Relaxed surfaces of TaMoB3 (Cmcm)

Miller indices refer to the conventional cell with roughly a = 3.3 Å, b = 19.2 Å, c = 3.1 Å. A slab's termination, or an adsorbate's site, needn't be the most stable one. Unless it was free, the lattice is the bulk crystal's, which may come from another functional.

A (131) slab with Cl added as an adsorbate (48 B, 1 Cl, 16 Mo and 16 Ta atoms), relaxed in r2SCAN with the first 40 atoms held:
81
Lattice="8.9518 0 0 0.9698 10.1679 0 0 0 22.253" pbc="T T F"
B 3.03 1.816 6.284
B 7.506 1.816 6.284
B 2.948 8.933 6.351
B 7.423 8.933 6.351
B 1.94 0.454 6.54
B 6.416 0.454 6.54
B 1.845 5.998 6.52
B 6.32 5.998 6.52
Mo 0.782 2.364 6.644
Mo 5.258 2.364 6.644
Ta 5.143 9.791 6.718
Ta 9.619 9.791 6.718
B 1.812 7.71 6.776
B 6.288 7.71 6.776
Ta 4.06 6.872 6.867
Ta 8.536 6.872 6.867
B 0.73 4.767 6.976
B 5.206 4.767 6.976
Mo 2.981 4.065 7.069
Mo 7.457 4.065 7.069
B 0.862 0.998 8.338
B 5.338 0.998 8.338
B 5.249 8.18 8.437
B 9.724 8.18 8.437
Mo 3.067 1.637 8.596
Mo 7.543 1.637 8.596
B 4.162 5.278 8.595
B 8.638 5.278 8.595
Ta 2.992 9.045 8.76
Ta 7.468 9.045 8.76
Ta 1.909 6.126 8.91
Ta 6.385 6.126 8.91
B 5.225 9.879 9.024
B 9.701 9.879 9.024
Mo 0.826 3.358 9.079
Mo 5.302 3.358 9.079
B 4.139 6.981 9.176
B 8.615 6.981 9.176
B 3.064 4.02 9.31
B 7.54 4.02 9.31
B 3.176 0.253 10.448
B 7.653 0.254 10.442
B 3.077 7.454 10.577
B 7.553 7.458 10.576
Mo 0.947 0.9 10.662
Mo 5.419 0.912 10.67
B 1.984 4.55 10.731
B 6.462 4.563 10.724
Ta 0.83 8.31 10.842
Ta 5.309 8.308 10.839
Ta 4.211 5.39 10.995
Ta 8.702 5.394 10.992
Mo 3.172 2.628 11.201
Mo 7.653 2.636 11.161
B 3.048 9.157 11.153
B 7.533 9.165 11.159
B 1.963 6.261 11.307
B 6.441 6.262 11.309
B 0.901 3.265 11.439
B 5.376 3.285 11.431
Mo 3.268 0.19 12.676
Mo 7.769 0.216 12.685
B 2.025 9.666 12.802
B 6.486 9.674 12.78
Ta 3.158 7.564 12.887
Ta 7.629 7.57 12.882
B 4.339 3.817 13.037
Ta 6.551 4.668 13.025
B 0.927 6.731 12.988
B 5.404 6.731 12.993
Mo 0.924 1.902 13.139
Mo 5.492 1.888 13.111
B 8.753 3.832 13.057
Ta 2.066 4.672 13.053
B 0.897 8.443 13.234
B 5.371 8.441 13.231
B 4.275 5.498 13.396
B 8.742 5.507 13.4
B 3.335 2.399 13.51
B 7.671 2.479 13.474
Cl 2.176 3.05 15.121

A (131) slab (48 B, 16 Mo and 16 Ta atoms), relaxed in HSE06+D4 with the first 40 atoms held:
80
Lattice="8.9518 0 0 0.9698 10.1679 0 0 0 22.253" pbc="T T F"
B 3.03 1.816 6.284
B 7.506 1.816 6.284
B 2.948 8.933 6.351
B 7.423 8.933 6.351
B 1.94 0.454 6.54
B 6.416 0.454 6.54
B 1.845 5.998 6.52
B 6.32 5.998 6.52
Mo 0.782 2.364 6.644
Mo 5.258 2.364 6.644
Ta 5.143 9.791 6.718
Ta 9.619 9.791 6.718
B 1.812 7.71 6.776
B 6.288 7.71 6.776
Ta 4.06 6.872 6.867
Ta 8.536 6.872 6.867
B 0.73 4.767 6.976
B 5.206 4.767 6.976
Mo 2.981 4.065 7.069
Mo 7.457 4.065 7.069
B 0.862 0.998 8.338
B 5.338 0.998 8.338
B 5.249 8.18 8.437
B 9.724 8.18 8.437
Mo 3.067 1.637 8.596
Mo 7.543 1.637 8.596
B 4.162 5.278 8.595
B 8.638 5.278 8.595
Ta 2.992 9.045 8.76
Ta 7.468 9.045 8.76
Ta 1.909 6.126 8.91
Ta 6.385 6.126 8.91
B 5.225 9.879 9.024
B 9.701 9.879 9.024
Mo 0.826 3.358 9.079
Mo 5.302 3.358 9.079
B 4.139 6.981 9.176
B 8.615 6.981 9.176
B 3.064 4.02 9.31
B 7.54 4.02 9.31
B 3.169 0.262 10.424
B 7.645 0.262 10.424
B 3.07 7.458 10.56
B 7.546 7.458 10.56
Mo 0.933 0.914 10.657
Mo 5.408 0.914 10.657
B 1.98 4.557 10.708
B 6.456 4.557 10.708
Ta 0.824 8.321 10.818
Ta 5.3 8.321 10.818
Ta 4.213 5.393 10.968
Ta 8.689 5.393 10.968
Mo 3.167 2.63 11.112
Mo 7.642 2.63 11.112
B 3.046 9.164 11.131
B 7.522 9.164 11.131
B 1.957 6.26 11.286
B 6.433 6.26 11.286
B 0.89 3.262 11.378
B 5.366 3.262 11.378
Mo 3.241 0.209 12.638
Mo 7.717 0.209 12.638
B 1.988 9.678 12.718
B 6.464 9.678 12.718
B 0.907 6.728 12.915
B 5.383 6.728 12.915
Ta 3.133 7.569 12.853
Ta 7.609 7.569 12.853
Mo 0.974 1.905 13.049
Mo 5.45 1.905 13.049
Ta 2.057 4.643 12.991
Ta 6.532 4.643 12.991
B 4.287 3.811 13.106
B 8.763 3.811 13.106
B 0.876 8.445 13.182
B 5.352 8.445 13.182
B 4.25 5.501 13.348
B 8.726 5.501 13.348
B 3.198 2.447 13.395
B 7.673 2.447 13.395

A (131) slab with H added as an adsorbate (48 B, 1 H, 16 Mo and 16 Ta atoms), relaxed in HSE06+D4 with the first 40 atoms held:
81
Lattice="8.9518 0 0 0.9698 10.1679 0 0 0 22.253" pbc="T T F"
B 3.03 1.816 6.284
B 7.506 1.816 6.284
B 2.948 8.933 6.351
B 7.423 8.933 6.351
B 1.94 0.454 6.54
B 6.416 0.454 6.54
B 1.845 5.998 6.52
B 6.32 5.998 6.52
Mo 0.782 2.364 6.644
Mo 5.258 2.364 6.644
Ta 5.143 9.791 6.718
Ta 9.619 9.791 6.718
B 1.812 7.71 6.776
B 6.288 7.71 6.776
Ta 4.06 6.872 6.867
Ta 8.536 6.872 6.867
B 0.73 4.767 6.976
B 5.206 4.767 6.976
Mo 2.981 4.065 7.069
Mo 7.457 4.065 7.069
B 0.862 0.998 8.338
B 5.338 0.998 8.338
B 5.249 8.18 8.437
B 9.724 8.18 8.437
Mo 3.067 1.637 8.596
Mo 7.543 1.637 8.596
B 4.162 5.278 8.595
B 8.638 5.278 8.595
Ta 2.992 9.045 8.76
Ta 7.468 9.045 8.76
Ta 1.909 6.126 8.91
Ta 6.385 6.126 8.91
B 5.225 9.879 9.024
B 9.701 9.879 9.024
Mo 0.826 3.358 9.079
Mo 5.302 3.358 9.079
B 4.139 6.981 9.176
B 8.615 6.981 9.176
B 3.064 4.02 9.31
B 7.54 4.02 9.31
B 3.167 0.261 10.427
B 7.646 0.261 10.42
B 3.073 7.456 10.559
B 7.546 7.458 10.558
Mo 0.931 0.914 10.65
Mo 5.412 0.918 10.652
B 1.979 4.559 10.709
B 6.459 4.553 10.708
Ta 0.824 8.318 10.82
Ta 5.298 8.318 10.817
Ta 4.216 5.389 10.963
Ta 8.688 5.396 10.967
Mo 3.156 2.633 11.13
Mo 7.656 2.627 11.116
B 3.045 9.164 11.131
B 7.521 9.165 11.13
B 1.955 6.262 11.283
B 6.431 6.259 11.281
B 5.369 3.249 11.392
B 0.892 3.265 11.371
Mo 3.251 0.185 12.624
Mo 7.711 0.21 12.634
B 1.99 9.676 12.71
B 6.472 9.667 12.683
B 0.909 6.729 12.913
B 5.388 6.723 12.925
Ta 3.135 7.559 12.851
Ta 7.61 7.565 12.851
B 4.295 3.82 13.006
Ta 2.056 4.647 12.993
Ta 6.546 4.646 12.994
Mo 0.954 1.921 13.052
Mo 5.459 1.9 13.072
B 8.76 3.816 13.142
B 5.359 8.441 13.177
B 0.876 8.45 13.184
B 4.247 5.505 13.341
B 3.197 2.476 13.426
B 7.659 2.454 13.405
B 8.729 5.505 13.353
H 3.856 1.571 14.182

A (131) slab with Cl added as an adsorbate (48 B, 1 Cl, 16 Mo and 16 Ta atoms), relaxed in HSE06+D4 with the first 40 atoms held:
81
Lattice="8.9518 0 0 0.9698 10.1679 0 0 0 22.253" pbc="T T F"
B 3.03 1.816 6.284
B 7.506 1.816 6.284
B 2.948 8.933 6.351
B 7.423 8.933 6.351
B 1.94 0.454 6.54
B 6.416 0.454 6.54
B 1.845 5.998 6.52
B 6.32 5.998 6.52
Mo 0.782 2.364 6.644
Mo 5.258 2.364 6.644
Ta 5.143 9.791 6.718
Ta 9.619 9.791 6.718
B 1.812 7.71 6.776
B 6.288 7.71 6.776
Ta 4.06 6.872 6.867
Ta 8.536 6.872 6.867
B 0.73 4.767 6.976
B 5.206 4.767 6.976
Mo 2.981 4.065 7.069
Mo 7.457 4.065 7.069
B 0.862 0.998 8.338
B 5.338 0.998 8.338
B 5.249 8.18 8.437
B 9.724 8.18 8.437
Mo 3.067 1.637 8.596
Mo 7.543 1.637 8.596
B 4.162 5.278 8.595
B 8.638 5.278 8.595
Ta 2.992 9.045 8.76
Ta 7.468 9.045 8.76
Ta 1.909 6.126 8.91
Ta 6.385 6.126 8.91
B 5.225 9.879 9.024
B 9.701 9.879 9.024
Mo 0.826 3.358 9.079
Mo 5.302 3.358 9.079
B 4.139 6.981 9.176
B 8.615 6.981 9.176
B 3.064 4.02 9.31
B 7.54 4.02 9.31
B 3.167 0.265 10.424
B 7.644 0.262 10.425
B 3.073 7.456 10.558
B 7.546 7.454 10.559
Mo 0.931 0.91 10.655
Mo 5.409 0.908 10.657
B 1.978 4.559 10.703
B 6.453 4.561 10.728
Ta 0.823 8.319 10.816
Ta 5.303 8.313 10.819
Ta 4.217 5.384 10.954
Ta 8.688 5.393 10.971
Mo 3.175 2.636 11.115
Mo 7.627 2.652 11.115
B 3.05 9.166 11.13
B 7.526 9.157 11.135
B 6.435 6.247 11.309
B 1.959 6.259 11.282
B 0.892 3.257 11.372
B 5.377 3.29 11.408
Mo 3.247 0.205 12.638
Mo 7.724 0.208 12.641
B 1.993 9.674 12.711
B 6.469 9.672 12.723
Ta 3.136 7.567 12.849
B 0.914 6.731 12.925
B 5.377 6.726 12.88
Ta 7.619 7.563 12.857
Mo 0.985 1.902 13.044
Mo 5.468 1.9 13.038
B 4.283 3.812 13.004
Ta 2.056 4.649 12.984
B 8.779 3.81 13.096
Ta 6.538 4.658 13.174
B 0.883 8.445 13.181
B 5.356 8.44 13.18
B 4.225 5.512 13.321
B 8.753 5.504 13.341
B 3.205 2.448 13.378
B 7.705 2.416 13.373
Cl 6.356 4.648 15.543

A (131) slab (30 B, 10 Mo and 10 Ta atoms), relaxed in r2SCAN:
50
Lattice="4.4759 0 0 0.9698 10.1679 0 0 0 24.3636" pbc="T T F"
B 3.029 1.816 7.538
B 2.94 8.938 7.59
B 1.939 0.462 7.747
B 1.839 6.007 7.765
Mo 0.79 2.38 7.894
Ta 5.139 9.812 7.96
Ta 4.059 6.875 8.119
B 1.812 7.719 8.054
B 0.732 4.768 8.203
Mo 2.985 4.078 8.323
B 0.863 1.001 9.578
B 5.249 8.185 9.671
Mo 3.068 1.627 9.848
B 4.161 5.274 9.847
Ta 2.985 9.039 9.999
Ta 1.904 6.131 10.164
Mo 0.819 3.355 10.319
B 5.223 9.884 10.274
B 4.145 6.984 10.428
B 3.06 4.002 10.569
B 3.173 0.262 11.681
B 3.078 7.456 11.804
Mo 0.928 0.918 11.874
B 2.001 4.534 11.959
Ta 0.837 8.318 12.106
Ta 4.236 5.382 12.258
B 3.072 9.165 12.404
Mo 3.175 2.613 12.489
B 1.994 6.243 12.559
B 0.93 3.269 12.683
B 2.012 9.697 13.795
B 0.928 6.716 13.936
Mo 3.284 0.177 14.044
B 4.325 3.815 14.09
Ta 3.169 7.568 14.2
Ta 2.088 4.66 14.365
Mo 1.035 1.904 14.515
B 0.911 8.425 14.517
B 4.299 5.514 14.693
B 3.24 2.53 14.786
Mo 2.088 9.621 16.041
Ta 1.014 6.825 16.245
B 4.341 8.931 16.16
B 3.26 5.98 16.31
Ta 4.409 3.888 16.404
Mo 3.313 1.151 16.47
B 2.163 3.069 16.617
B 3.234 7.692 16.599
B 1.074 1.715 16.826
B 2.132 4.761 16.773

A (131) slab with H added as an adsorbate (60 B, 1 H, 20 Mo and 20 Ta atoms), relaxed in r2SCAN with the first 50 atoms held:
101
Lattice="8.9518 0 0 0.9698 10.1679 0 0 0 24.3636" pbc="T T F"
B 3.029 1.816 6.288
B 7.505 1.816 6.288
B 2.94 8.938 6.34
B 7.416 8.938 6.34
B 1.939 0.462 6.497
B 6.415 0.462 6.497
B 1.839 6.007 6.515
B 6.315 6.007 6.515
Mo 0.79 2.38 6.644
Mo 5.266 2.38 6.644
Ta 5.139 9.812 6.71
Ta 9.615 9.812 6.71
B 1.812 7.719 6.804
B 6.288 7.719 6.804
Ta 4.059 6.875 6.869
Ta 8.534 6.875 6.869
B 0.732 4.768 6.953
B 5.208 4.768 6.953
Mo 2.985 4.078 7.073
Mo 7.461 4.078 7.073
B 0.863 1.001 8.328
B 5.339 1.001 8.328
B 5.249 8.185 8.421
B 9.725 8.185 8.421
Mo 3.068 1.627 8.598
Mo 7.544 1.627 8.598
B 4.161 5.274 8.597
B 8.637 5.274 8.597
Ta 2.985 9.039 8.749
Ta 7.461 9.039 8.749
Ta 1.904 6.131 8.914
Ta 6.38 6.131 8.914
B 5.223 9.884 9.024
B 9.699 9.884 9.024
Mo 0.819 3.355 9.069
Mo 5.295 3.355 9.069
B 4.145 6.984 9.178
B 8.621 6.984 9.178
B 3.06 4.002 9.319
B 7.536 4.002 9.319
B 3.173 0.262 10.431
B 7.649 0.262 10.431
Mo 0.928 0.918 10.624
Mo 5.404 0.918 10.624
B 3.078 7.456 10.554
B 7.554 7.456 10.554
B 2.001 4.534 10.709
B 6.477 4.534 10.709
Ta 0.837 8.318 10.856
Ta 5.313 8.318 10.856
Ta 4.239 5.38 11.006
Ta 8.715 5.38 11.004
Mo 3.173 2.618 11.243
Mo 7.647 2.614 11.246
B 3.075 9.167 11.152
B 7.549 9.168 11.154
B 1.996 6.245 11.306
B 6.471 6.247 11.304
B 0.932 3.267 11.435
B 5.408 3.264 11.434
B 2.013 9.701 12.542
B 6.491 9.701 12.549
B 0.931 6.718 12.681
B 5.41 6.719 12.682
Mo 3.285 0.179 12.785
Mo 7.768 0.181 12.793
B 4.326 3.816 12.84
B 8.803 3.821 12.837
Ta 3.172 7.568 12.947
Ta 7.65 7.563 12.943
Ta 2.09 4.663 13.116
Ta 6.562 4.662 13.113
Mo 1.035 1.91 13.27
Mo 5.509 1.904 13.293
B 0.917 8.426 13.263
B 5.387 8.427 13.26
B 4.302 5.523 13.431
B 8.78 5.518 13.437
B 3.24 2.532 13.545
B 7.715 2.543 13.554
Mo 2.104 9.627 14.791
Mo 6.577 9.603 14.782
B 4.348 8.933 14.909
B 8.82 8.937 14.928
Ta 1.019 6.833 14.99
Ta 5.501 6.827 14.991
Ta 4.405 3.922 15.139
B 3.266 5.987 15.057
B 7.743 5.985 15.07
Mo 3.295 1.144 15.235
Mo 7.812 1.139 15.223
B 6.666 3.075 15.239
Ta 8.895 3.905 15.15
B 2.157 3.076 15.306
B 3.239 7.698 15.347
B 7.714 7.692 15.348
B 2.142 4.764 15.525
B 6.616 4.761 15.519
B 1.067 1.721 15.585
B 5.6 1.692 15.593
H 4.63 2.048 16.428
